Relaxed structures: Fm-3m Yb(111) on Cmcm TaB(010)

5 cells of Yb(111) on 6 of TaB(010), with [1-21] along [100]; the film is strained by −0.1% and −0.1% in the plane and +0.1% along its normal. The learned potential PET-MAD placed the film on the substrate, for up to three pairs of terminations. DFT then relaxed up to 6 Å on each side of the interface, with the rest of the substrate held and the rest of the film rigid, and the same atoms of each slab alone.

The interface (B36Ta36Yb20), relaxed in r2SCAN+rVV10:
92
Lattice="0 6.5457 0 -9.4509 -3.2729 0 0 0 38.4" pbc="T T F"
B -8.66 -0.001 7.48
B -5.51 -0.001 7.48
B -2.36 -0.001 7.48
B -8.66 3.272 7.48
B -5.51 3.272 7.48
B -2.36 3.272 7.48
Ta -7.085 -1.637 7.856
Ta -7.085 1.635 7.856
Ta -3.935 1.635 7.856
Ta -0.784 1.635 7.856
Ta -3.935 4.908 7.856
Ta -0.784 4.908 7.856
Ta -8.663 -0.001 9.76
Ta -5.512 -0.001 9.76
Ta -2.362 -0.001 9.76
Ta -8.663 3.272 9.76
Ta -5.512 3.272 9.76
Ta -2.362 3.272 9.76
B -7.088 -1.637 10.438
B -7.088 1.635 10.438
B -3.938 1.635 10.438
B -0.788 1.635 10.438
B -3.938 4.908 10.438
B -0.788 4.908 10.438
B -8.664 -1.637 11.52
B -5.513 -1.637 11.52
B -8.664 1.636 11.52
B -5.513 1.636 11.52
B -2.363 1.636 11.52
B -2.363 4.909 11.52
Ta -7.088 0 12.239
Ta -3.938 0 12.239
Ta -0.788 0 12.239
Ta -7.088 3.273 12.239
Ta -3.938 3.273 12.239
Ta -0.788 3.273 12.239
Ta -8.663 -1.635 14.037
Ta -5.511 -1.635 14.041
Ta -8.663 1.638 14.045
Ta -5.513 1.638 14.045
Ta -2.365 1.638 14.04
Ta -2.363 4.91 14.045
B -7.087 0.012 14.762
B -3.938 0.001 14.765
B -0.788 -0.009 14.761
B -7.088 3.265 14.762
B -3.938 3.276 14.765
B -0.788 3.287 14.761
B -8.663 0.011 15.876
B -5.513 0.007 15.877
B -2.363 -0.002 15.876
B -8.663 3.268 15.876
B -5.513 3.272 15.878
B -2.363 3.281 15.877
Ta -7.091 -1.633 16.519
Ta -0.786 1.64 16.513
Ta -7.088 1.639 16.582
Ta -3.934 1.639 16.551
Ta -3.941 4.913 16.558
Ta -0.787 4.913 16.585
Ta -8.665 -0.008 18.439
Ta -5.516 0.001 18.446
Ta -2.358 0.013 18.448
Ta -8.663 3.294 18.445
Ta -2.36 3.272 18.45
Ta -5.515 3.283 18.454
B -7.108 -1.631 18.786
B -0.774 1.643 18.768
B -3.896 1.642 18.887
B -3.982 4.915 18.917
B -7.057 1.641 19.033
B -0.81 4.915 19.053
Yb -6.695 -1.624 21.216
Yb -1.055 1.644 21.212
Yb -8.6 1.667 21.218
Yb -4.823 1.655 21.221
Yb -2.933 4.931 21.219
Yb -8.598 -2.566 24.255
Yb -6.71 0.697 24.273
Yb -2.933 0.699 24.265
Yb -4.813 3.973 24.269
Yb -1.036 3.969 24.273
Yb -8.592 -0.342 27.242
Yb -4.812 -0.342 27.242
Yb -1.032 -0.342 27.242
Yb -6.702 2.931 27.242
Yb -2.922 2.931 27.242
Yb -6.705 -1.424 30.402
Yb -8.595 1.849 30.402
Yb -4.815 1.849 30.402
Yb -1.035 1.849 30.402
Yb -2.925 5.122 30.402

The strained slab of Fm-3m Yb(111) alone (Yb20), relaxed in r2SCAN+rVV10:
20
Lattice="0 6.5457 0 -9.4509 -3.2729 0 0 0 23.04" pbc="T T F"
Yb -6.737 -1.333 7.305
Yb -8.627 1.939 7.305
Yb -4.847 1.939 7.305
Yb -1.066 1.939 7.305
Yb -2.957 5.212 7.305
Yb -8.616 -2.425 10.193
Yb -6.725 0.848 10.193
Yb -2.945 0.848 10.193
Yb -4.835 4.121 10.193
Yb -1.055 4.121 10.193
Yb -8.602 -0.234 13.128
Yb -4.822 -0.234 13.128
Yb -1.041 -0.234 13.128
Yb -6.712 3.039 13.128
Yb -2.931 3.039 13.128
Yb -6.715 -1.315 16.288
Yb -8.605 1.958 16.288
Yb -4.825 1.958 16.288
Yb -1.044 1.958 16.288
Yb -2.935 5.23 16.288

The interface (B36Ta36Yb20), relaxed in r2SCAN+rVV10:
92
Lattice="0 6.5457 0 -9.4509 -3.2729 0 0 0 38.4" pbc="T T F"
Ta -8.666 -0.001 7.513
Ta -5.516 -0.001 7.513
Ta -2.365 -0.001 7.513
Ta -8.666 3.272 7.513
Ta -5.516 3.272 7.513
Ta -2.365 3.272 7.513
B -7.09 -1.64 8.27
B -7.09 1.633 8.27
B -3.939 1.633 8.27
B -0.789 1.633 8.27
B -3.939 4.906 8.27
B -0.789 4.906 8.27
B -8.664 -1.638 9.248
B -5.514 -1.638 9.248
B -8.664 1.635 9.248
B -5.514 1.635 9.248
B -2.364 1.635 9.248
B -2.364 4.908 9.248
Ta -7.087 -0.002 10.007
Ta -3.937 -0.002 10.007
Ta -0.787 -0.002 10.007
Ta -7.087 3.271 10.007
Ta -3.937 3.271 10.007
Ta -0.787 3.271 10.007
Ta -8.663 -1.636 11.813
Ta -5.512 -1.636 11.813
Ta -8.663 1.637 11.813
Ta -5.512 1.637 11.813
Ta -2.362 1.637 11.813
Ta -2.362 4.91 11.813
B -7.088 0 12.541
B -3.938 0 12.541
B -0.788 0 12.541
B -7.088 3.273 12.541
B -3.938 3.273 12.541
B -0.788 3.273 12.541
B -8.663 0 13.586
B -5.513 0 13.586
B -2.363 0 13.586
B -8.663 3.273 13.586
B -5.513 3.273 13.586
B -2.363 3.273 13.586
Ta -7.088 -1.635 14.319
Ta -7.087 1.637 14.319
Ta -3.939 1.637 14.315
Ta -0.785 1.637 14.314
Ta -3.94 4.91 14.316
Ta -0.785 4.91 14.316
Ta -2.362 -0.008 16.142
Ta -2.362 3.28 16.141
Ta -8.661 0 16.162
Ta -5.514 0.004 16.162
Ta -8.661 3.277 16.161
Ta -5.515 3.273 16.162
B -7.092 -1.632 16.941
B -7.083 1.64 16.94
B -3.933 1.636 16.896
B -0.791 1.635 16.896
B -3.942 4.913 16.934
B -0.782 4.912 16.932
B -2.361 1.635 17.84
B -8.676 -1.633 17.926
B -5.516 -1.633 17.942
B -8.658 1.64 17.939
B -5.498 1.639 17.927
B -2.362 4.908 17.924
Ta -7.081 0.007 18.715
Ta -3.921 0.003 18.677
Ta -0.798 -0.002 18.674
Ta -7.095 3.279 18.715
Ta -3.926 3.273 18.66
Ta -0.798 3.272 18.66
Yb -9.02 -1.618 20.927
Yb -5.652 -1.639 20.928
Yb -8.519 1.635 20.93
Yb -5.154 1.658 20.931
Yb -2.36 4.735 20.935
Yb -2.349 0.472 23.587
Yb -6.226 0.324 23.898
Yb -7.927 3.598 23.894
Yb -4.23 3.674 23.941
Yb -0.471 3.673 23.941
Yb -8.018 -0.708 26.777
Yb -4.237 -0.708 26.777
Yb -6.128 2.565 26.777
Yb -2.347 2.565 26.777
Yb -0.457 5.837 26.777
Yb -6.131 -1.79 29.938
Yb -8.021 1.483 29.938
Yb -4.241 1.483 29.938
Yb -0.46 1.483 29.938
Yb -2.35 4.756 29.938
